Relaxed structures: amorphous C62Si28N10 at 3.056 g/cm³

A learned potential made each cell by melting and quenching, and DFT then relaxed it at 0 K.

A cell of the glass, at a fixed density (62 C, 10 N and 28 Si atoms), relaxed in r2SCAN+rVV10:
100
Lattice="9.6836 0 0 0 9.6836 0 0 0 9.6836" pbc="T T T"
C 7.713 3.259 0.134
C 6.041 7.214 0.158
C 6.3 0.512 0.319
C 5.053 3.453 0.277
C 7.688 0.7 0.458
Si 3.601 4.701 0.458
C 2.823 1.357 0.611
C 1.349 6.671 0.688
C 1.293 9.164 0.73
C 0.883 3.355 0.894
C 0.728 7.932 0.995
C 0.461 0.725 1.069
C 1.487 1.922 1.246
Si 5.178 8.492 1.228
C 1.927 4.352 1.466
Si 7.035 5.691 1.462
C 8.066 3.341 1.598
C 1.223 5.657 1.572
C 5.662 0.543 1.68
C 9.224 7.742 1.818
C 7.886 0.966 1.852
C 9.394 3.502 1.851
Si 4.822 5.939 2.075
Si 5.274 3.278 2.194
C 9.244 0.475 2.325
Si 3.951 1.355 2.279
C 8.671 6.453 2.374
C 7 3.844 2.46
N 4.357 7.548 2.487
C 8.727 8.771 2.514
C 6.719 0.974 2.556
C 1.867 2.314 2.707
C 0.293 5.66 2.761
C 1.835 3.815 2.917
C 0.231 4.13 3.095
N 4.532 4.608 3.089
C 7.764 6.924 3.517
C 7.727 8.344 3.485
N 3.762 0.316 3.669
C 0.201 0.815 3.706
Si 3.473 8.31 3.722
C 1.282 1.774 3.807
C 6.853 0.953 3.994
Si 3.22 4.354 4.12
N 1.753 8.061 4.057
Si 7.285 4.271 4.211
C 9.076 3.644 4.321
Si 1.247 6.418 4.253
C 6.926 9.156 4.287
Si 8.555 1.806 4.495
C 7.166 6.069 4.507
N 2.84 5.911 4.792
Si 0.853 9.259 4.923
C 3.51 3.034 5.3
Si 3.721 0.491 5.406
N 4.181 8.298 5.399
Si 6.326 1.845 5.538
N 6.342 3.544 5.502
Si 6.022 8.258 5.534
Si 1.9 2.247 5.57
N 0.315 5.98 5.63
C 6.437 6.531 5.596
Si 9.523 4.388 5.908
N 9.319 8.546 5.889
C 2.021 0.485 6.117
C 8.001 1.483 6.211
Si 3.289 6.953 6.173
C 4.956 1.113 6.7
C 3.886 3.36 6.665
C 0.936 3.181 6.833
Si 0.144 7.202 6.829
C 5.974 5.908 6.921
Si 8.329 9.52 6.905
N 8.336 4.321 7.131
Si 6.611 4.192 7.151
C 4.465 5.946 7.247
C 6.52 8.849 7.248
Si 9.138 2.153 7.394
C 4.308 2.288 7.409
C 3.661 4.68 7.386
C 1.913 7.579 7.367
C 5.566 0.168 7.636
Si 1.632 9.472 7.851
C 1.388 3.734 8.114
C 9.569 0.429 8.183
C 8.751 6.931 8.206
Si 6.952 7.228 8.224
C 2.52 4.664 8.276
Si 8.783 5.194 8.591
Si 2.2 6.464 8.801
C 5.167 0.381 9.022
Si 4.384 7.116 8.98
C 8.875 2.592 9.106
C 6.38 3.698 9.147
Si 4.223 2.016 9.209
C 0.413 3.583 9.202
C 9.08 1.033 9.531
C 3.986 8.945 9.498
C 7.373 4.74 9.596
C 2.564 9.633 9.629

A cell of the glass, at a fixed density (62 C, 10 N and 28 Si atoms), relaxed in r2SCAN+rVV10:
100
Lattice="9.6836 0 0 0 9.6836 0 0 0 9.6836" pbc="T T T"
C 5.652 8.19 0.019
C 4.173 4.577 0.073
N 2.065 0.554 0.358
C 8.524 4.022 0.448
C 5.489 4.237 0.407
Si 0.317 0.171 0.507
Si 8.074 2.224 0.748
C 3.157 3.655 0.702
N 0.467 8.277 1.144
Si 1.59 4.609 1.159
C 5.352 1.132 1.306
N 2.279 6.205 1.319
Si 8.557 7.636 1.295
Si 5.881 8.987 1.645
C 5.478 3.521 1.719
C 9.348 1.4 1.802
C 6.414 2.26 1.752
N 7.579 8.926 1.802
C 3.952 3.074 1.872
Si 2.617 0.64 2.075
C 4.147 1.581 2.128
Si 1.7 7.61 2.125
Si 8.6 4.559 2.21
N 8.434 6.259 2.331
N 2.977 8.719 2.426
C 0.72 3.89 2.591
Si 8.114 0.433 2.876
C 0.359 2.287 2.877
C 5.087 4.521 2.899
C 3.77 4.099 2.961
C 6.94 1.895 3.131
C 1.653 1.69 3.239
N 5.418 8.416 3.153
N 0.937 7.294 3.554
C 1.313 4.501 3.79
C 2.779 4.752 3.757
C 5.613 5.426 3.843
Si 8.407 2.868 3.853
Si 9.141 6.596 3.869
Si 4.33 1.815 3.99
Si 3.895 8.691 3.984
C 2.512 2.089 4.254
C 6.098 2.437 4.328
C 3.258 5.807 4.544
C 8.463 9.299 4.472
C 4.651 6.145 4.648
Si 6.425 8.353 4.556
C 0.441 5.165 4.762
C 8.174 7.876 4.825
Si 6.567 4.3 4.924
Si 1.755 6.808 5.023
N 2.672 8.272 5.044
C 4.482 0.39 5.11
C 8.889 0.626 5.411
C 5.215 7.274 5.438
C 5.958 0.197 5.533
C 6.558 1.618 5.527
C 2.063 2.659 5.468
C 8.055 1.828 5.586
C 0.515 0.751 5.781
Si 8.82 4.484 5.919
C 0.912 2.12 6.047
Si 1.684 9.05 6.14
C 4.103 0.474 6.621
C 0.786 7.484 6.566
Si 8.603 7.57 6.62
C 5.741 4.461 6.685
C 5.095 7.845 6.681
C 8.367 2.663 6.821
Si 3.102 3.357 6.827
C 0.088 2.923 6.897
C 4.274 4.777 6.871
C 5.455 9.305 6.914
Si 5.918 2.572 6.986
C 8.215 5.762 7.099
C 4.266 1.846 7.288
C 3.715 5.951 7.345
N 2.83 9.634 7.253
C 6.737 5.334 7.574
C 1.195 6.742 7.76
C 4.667 7.019 7.817
C 7.441 2.524 7.994
C 2.402 6.12 7.994
Si 1.131 3.561 8.225
C 6.021 6.443 8.203
C 8.187 8.584 8.238
Si 9.339 6.069 8.622
Si 6.48 9.631 8.557
C 8.873 0.158 8.743
C 4.096 1.529 8.763
C 7.866 1.264 8.863
Si 3.229 9.398 8.868
Si 7.023 4.176 9.032
C 4.257 7.8 9.144
C 6.592 7.15 9.197
C 8.07 7.307 9.295
Si 2.503 2.212 9.36
C 5.211 1.149 9.51
C 0.208 4.559 9.535
Si 3.311 6.233 9.641

A cell of the glass, at a fixed density (62 C, 10 N and 28 Si atoms), relaxed in r2SCAN+rVV10:
100
Lattice="9.6836 0 0 0 9.6836 0 0 0 9.6836" pbc="T T T"
N 1.304 7.391 0.285
C 3.373 0.425 0.379
C 6.856 3.237 0.392
Si 4.04 2.142 0.461
C 9.431 2.353 0.558
C 1.208 2.587 0.929
C 6.317 9.631 0.851
N 4.325 7.564 0.981
N 4.308 4.748 1.145
Si 5.943 6.727 1.052
Si 4.601 9.245 1.371
Si 7.859 7.863 1.489
Si 2.16 1.041 1.6
C 8.917 9.455 1.556
Si 5.797 4.039 1.653
N 8.899 6.424 1.681
Si 8.124 2.739 1.756
Si 0.841 6.841 1.832
N 1.806 5.447 2.123
Si 1.159 3.849 2.326
N 6.537 5.421 2.291
Si 7.269 0.248 2.383
C 3.316 2.17 2.45
Si 3.479 5.387 2.58
Si 0.636 0.013 2.78
N 9.051 3.897 2.822
C 5.689 2.661 2.863
Si 8.163 5.468 2.877
C 7.032 1.956 3.077
C 4.502 9.298 3.165
C 4.473 1.951 3.366
C 2.472 3.074 3.422
C 0.857 7.959 3.377
C 7.38 8.386 3.366
C 4.915 7.989 3.514
C 3.989 6.838 3.782
C 0.628 1.434 3.919
C 3.485 4.074 3.941
C 6.198 7.703 3.876
C 4.684 0.684 4.045
C 4.81 3.229 4.077
Si 9.254 2.769 4.407
Si 2.236 7.335 4.383
Si 8.843 7.884 4.394
C 7.588 2.069 4.489
C 1.796 2.177 4.455
C 8.491 6.059 4.629
C 4.805 6.204 4.834
C 6.145 6.576 4.765
Si 0.618 5.566 5.083
C 5.644 3.478 5.247
C 6.902 3.044 5.306
C 5.074 0.643 5.386
C 3.271 4.424 5.402
C 7.218 5.937 5.386
Si 7.83 0.637 5.722
C 1.972 2.368 5.81
C 4.308 5.389 5.889
C 6.164 9.495 5.855
C 8.86 8.752 6.043
C 2.206 7.528 6.095
C 9.172 3.504 6.211
C 2.864 3.417 6.251
C 7.638 3.682 6.425
C 5.427 4.497 6.403
C 6.93 5.048 6.547
C 0.245 4.756 6.649
C 6.08 8.525 6.829
C 1.102 1.724 6.856
C 9.5 2.185 6.932
Si 0.808 8.365 6.853
Si 4.66 1.418 7.009
Si 3.624 6.831 7.003
C 8.138 1.603 7.44
C 4.761 8.294 7.366
C 3.572 3.12 7.507
Si 7.747 8.407 7.586
C 7.328 2.88 7.677
C 4.932 3.829 7.712
C 4.164 9.447 7.822
C 0.587 5.089 7.913
C 5.858 2.607 7.964
Si 1.408 0.378 8.119
Si 7.344 5.585 8.348
C 7.811 0.51 8.534
N 3.245 6.155 8.54
Si 0.409 6.866 8.508
N 8.314 7.043 8.551
C 3.027 9.346 8.774
C 2.977 2.987 8.869
C 7.759 3.771 8.944
C 0.603 4.019 8.874
Si 4.489 5.101 9.084
N 5.94 6.017 9.179
C 9.145 3.462 9.319
C 5.908 2.13 9.417
C 1.732 3.259 9.366
C 6.642 0.79 9.459
Si 2.985 7.57 9.53
Si 9.319 0.595 9.66

A cell of the glass, at a fixed density (62 C, 10 N and 28 Si atoms), relaxed in r2SCAN+rVV10:
100
Lattice="9.6836 0 0 0 9.6836 0 0 0 9.6836" pbc="T T T"
N 1.277 0.785 0.137
Si 4.536 7.498 0.314
N 3.112 8.574 0.512
C 7.854 3.917 0.588
Si 8.856 7.236 0.568
Si 6.384 0.535 0.717
Si 6.222 2.946 0.689
C 1.292 3.786 0.823
Si 9.524 0.22 0.926
C 3.437 2.504 0.878
C 5.018 5.774 0.93
N 2.195 6.235 1.151
N 0.333 8.272 1.263
Si 6.769 5.245 1.43
C 5.607 8.601 1.421
C 2.639 3.547 1.621
Si 9.366 3.789 1.717
C 3.897 1.533 1.752
Si 3.459 5.27 1.771
N 7.772 6.677 1.824
Si 3.985 9.365 1.858
Si 1.778 7.68 2.014
C 9.023 0.983 2.519
C 6.169 3.871 2.496
Si 6.749 7.922 2.707
C 9.533 2.341 2.823
Si 7.021 1.031 2.961
N 3.082 8.405 3.003
C 3.624 1.919 3.079
C 2.533 2.984 3.093
C 1.244 2.273 3.415
C 7.046 2.965 3.42
C 9.165 4.577 3.446
N 3.598 5.639 3.557
Si 5.299 5.008 3.716
Si 8.263 6.203 3.676
C 9.074 0.142 3.75
C 8.57 3.182 3.808
C 6.402 6.516 3.916
C 7.848 9.053 3.902
Si 0.779 6.829 3.999
C 5.491 0.548 4.058
C 4.22 1.214 4.128
C 0.713 4.983 4.379
Si 3.325 7.383 4.383
Si 2.525 4.352 4.45
C 1.266 1.561 4.556
C 0.216 0.596 4.792
C 6.419 3.052 4.752
C 5.301 3.772 5.018
C 6.006 0.044 5.27
C 3.528 1.141 5.344
C 8.535 2.898 5.296
N 1.852 7.299 5.291
C 7.314 8.995 5.322
C 2.284 1.67 5.595
Si 6.313 7.237 5.575
C 0.056 4.968 5.727
C 7.231 2.586 5.789
C 4.512 7.399 5.792
C 9.51 0.6 6.137
C 9.193 3.752 6.174
C 3.298 4.113 6.179
Si 8.82 6.454 6.203
C 4.65 3.695 6.274
C 5.298 0.061 6.488
C 4.011 0.489 6.463
C 8.291 9.563 6.484
C 7.131 6.349 6.943
Si 2.109 6.996 6.999
C 3.935 7.264 7.018
C 0.504 1.334 7.136
C 2.026 1.607 7.082
C 6.678 2.465 7.108
C 5.43 3.082 7.368
C 2.522 4.154 7.415
Si 9.215 8.236 7.533
C 3.12 0.579 7.629
C 9.111 3.526 7.57
C 5.891 9.446 7.764
Si 7.436 0.888 7.853
C 2.044 5.337 7.894
C 9.505 2.286 8.035
N 1.215 8.15 7.979
C 2.433 2.82 8.103
C 6.869 5.491 8.116
Si 6.524 7.674 8.161
C 4.694 7.014 8.251
C 4.092 1.173 8.61
C 4.964 3.39 8.784
Si 8.347 4.717 8.756
Si 5.173 5.259 8.793
C 5.255 0.523 8.857
Si 2.153 9.263 8.907
C 8.051 8.296 9.047
C 3.697 2.526 9.069
Si 1.096 2.417 9.317
N 9.453 5.919 9.384
C 8 0.106 9.505
Si 1.362 5.385 9.589

A cell of the glass, at a fixed density (62 C, 10 N and 28 Si atoms), relaxed in r2SCAN+rVV10:
100
Lattice="9.6836 0 0 0 9.6836 0 0 0 9.6836" pbc="T T T"
C 5.791 1.471 0.007
C 5.319 2.823 0.038
C 5.021 8.356 0.037
C 0.529 4.791 0.08
C 6.996 7.191 0.109
C 3.028 0.102 0.274
C 0.991 1.56 0.34
Si 3.1 3.846 0.34
C 5.571 5.277 0.321
C 7.928 8.214 0.415
C 9.621 0.566 0.628
C 6.772 6.027 0.743
C 4.429 6.11 0.828
C 4.396 7.489 0.939
C 0.452 8.76 0.865
C 5.686 3.866 0.984
C 3.159 5.548 0.975
C 0.739 5.663 1.104
C 2.031 6.188 1.442
C 8.915 8.056 1.403
Si 6.168 0.44 1.563
C 2.851 9.441 1.659
C 3.567 2.958 1.938
C 7.448 5.515 1.958
C 3.543 8.107 1.96
C 1.45 8.804 1.978
Si 8.482 0.861 2.134
Si 7.193 3.635 2.062
Si 9.093 6.382 2.124
C 4.829 3.363 2.247
N 8.563 2.636 2.279
C 2.203 7.419 2.319
Si 2.889 1.463 2.699
N 6.39 7.916 3.112
C 5.848 2.937 3.286
Si 6.452 6.215 3.355
Si 4.653 7.893 3.396
Si 0.629 0.108 3.471
C 5.67 1.333 3.491
C 1.277 1.854 3.711
Si 9.496 3.072 3.669
C 0.143 6.136 3.795
N 4.769 6.174 3.773
C 0.695 4.712 3.862
C 4.209 1.007 3.951
Si 7.495 8.822 4.03
Si 1.68 7.118 4.132
C 6.592 0.618 4.502
C 1.917 4.584 4.473
C 4.131 9.245 4.493
N 7.228 5.503 4.682
Si 6.633 3.925 4.885
C 1.248 8.755 4.887
Si 2.253 2.84 4.975
N 8.167 3.057 4.972
C 3.73 1.74 5.218
C 2.48 5.789 5.224
Si 8.684 6.242 5.197
Si 4.336 5.847 5.432
Si 7.673 1.565 5.638
C 8 7.891 5.657
Si 2.773 9.618 5.706
Si 5.428 9.099 5.787
Si 9.548 8.8 6.042
N 9.041 0.761 6.123
C 5.269 4.307 6.224
Si 4.84 2.519 6.493
C 4.83 7.374 6.539
N 9.584 5.935 6.618
C 1.679 3.066 6.697
Si 1.608 5.782 6.886
C 6.529 1.684 7.054
C 7.354 7.608 7.116
C 1.57 1.799 7.349
C 5.938 0.28 7.432
C 5.915 6.925 7.502
Si 3.357 8.193 7.499
C 1.707 4.095 7.579
N 0.507 8.875 7.62
Si 0.078 0.836 7.666
Si 5.872 5.082 7.947
C 4.017 1.931 8.034
Si 8.608 6.372 8.011
N 2.195 6.982 8.027
C 6.875 8.83 8.07
C 2.604 1.53 8.162
N 7.609 4.846 8.166
C 4.925 0.762 8.536
Si 7.316 2.036 8.697
C 8.061 3.72 8.814
Si 0.739 7.713 8.838
C 6.044 7.778 8.807
C 4.328 3.151 8.852
C 8.618 0.731 9.144
C 1.547 3.868 9.08
C 7.838 9.215 9.116
C 4.089 9.273 9.054
C 2.22 1.034 9.439
C 0.621 2.795 9.588
C 9.206 3.744 9.556

A cell of the glass, at a fixed density (62 C, 10 N and 28 Si atoms), relaxed in r2SCAN+rVV10:
100
Lattice="9.6836 0 0 0 9.6836 0 0 0 9.6836" pbc="T T T"
N 8.875 2.188 0.145
C 3.965 4.997 0.116
C 5.991 2.848 0.171
Si 5.186 6.416 0.44
Si 5.277 1.089 0.497
C 2.548 5.073 0.609
N 0.647 9.207 0.622
C 7.311 9.031 0.686
C 3.668 7.67 0.803
Si 4.491 3.522 1.133
Si 8.151 5.343 1.1
C 6.719 0.407 1.304
Si 7.636 2.657 1.261
C 9.237 6.787 1.322
C 3.087 2.16 1.398
N 6.527 5.837 1.51
Si 2.472 6.465 1.767
C 4.147 1.074 1.972
Si 7.87 7.949 2.01
N 8.492 4.015 2.119
C 0.681 6.587 2.22
Si 3.762 8.903 2.288
Si 0.735 9.497 2.341
C 7.03 1.325 2.448
C 2.01 2.414 2.481
C 0.839 1.616 2.748
C 5.127 3.696 2.879
Si 6.083 5.235 3.113
Si 5.392 1.852 3.206
C 5.125 7.914 3.156
C 2.152 8.779 3.232
C 8.875 8.927 3.185
C 3.374 6.066 3.378
C 4.771 6.581 3.377
C 2.331 3.243 3.568
C 0.412 6.205 3.628
Si 8.98 4.515 3.727
Si 8.145 0.773 3.838
C 9.655 1.904 3.8
Si 3.722 4.308 3.852
Si 9.002 7.588 4.378
C 7.295 4.865 4.471
Si 2.041 6.707 4.541
C 0.194 3.088 4.736
C 1.574 3.464 4.692
Si 5.787 8.435 4.76
C 2.165 8.716 4.814
C 5.53 1.131 5.033
C 6.909 0.219 5.14
C 4.566 0.012 5.225
C 3.203 0.058 5.366
Si 7.512 6.353 5.49
Si 6.816 3.573 5.699
C 3.7 4.254 5.708
C 1.014 9.083 5.735
C 2.15 4.162 5.882
N 6.027 7.11 5.897
C 5.492 2.314 5.96
C 9.641 8.157 6.046
C 9.41 2.824 6.146
C 1.805 5.691 6.13
C 2.554 1.019 6.161
C 8.135 2.43 6.173
C 1.253 0.518 6.493
C 4.271 3.043 6.476
C 7.418 0.005 6.586
Si 3.458 5.802 6.919
N 8.496 5.893 6.875
C 8.568 8.698 6.919
C 3.093 2.152 7.021
Si 0.459 6.594 6.998
C 7.579 1.498 7.139
C 1.994 3.235 7.164
C 6.13 1.837 7.349
C 0.594 2.693 7.39
C 6.288 4.219 7.4
N 3.882 7.385 7.529
Si 5.596 7.595 7.491
C 0.616 1.109 7.706
C 4.866 3.767 7.68
C 6.421 9.231 7.729
C 5.487 0.626 7.775
Si 7.379 5.431 8.105
C 5.937 3 8.319
C 8.521 8.382 8.26
C 2.471 3.956 8.355
C 3.804 4.515 8.387
C 3.405 1.63 8.469
N 1.261 7.112 8.482
C 4.407 0.681 8.637
Si 8.615 1.041 8.565
N 6.254 6.615 8.745
Si 2.806 8.053 8.779
C 7.485 9.169 8.91
Si 0.013 3.544 9.09
Si 1.632 0.397 9.157
N 8.43 4.753 9.232
C 1.69 4.348 9.46
Si 0.069 7.773 9.513
C 2.537 1.849 9.679
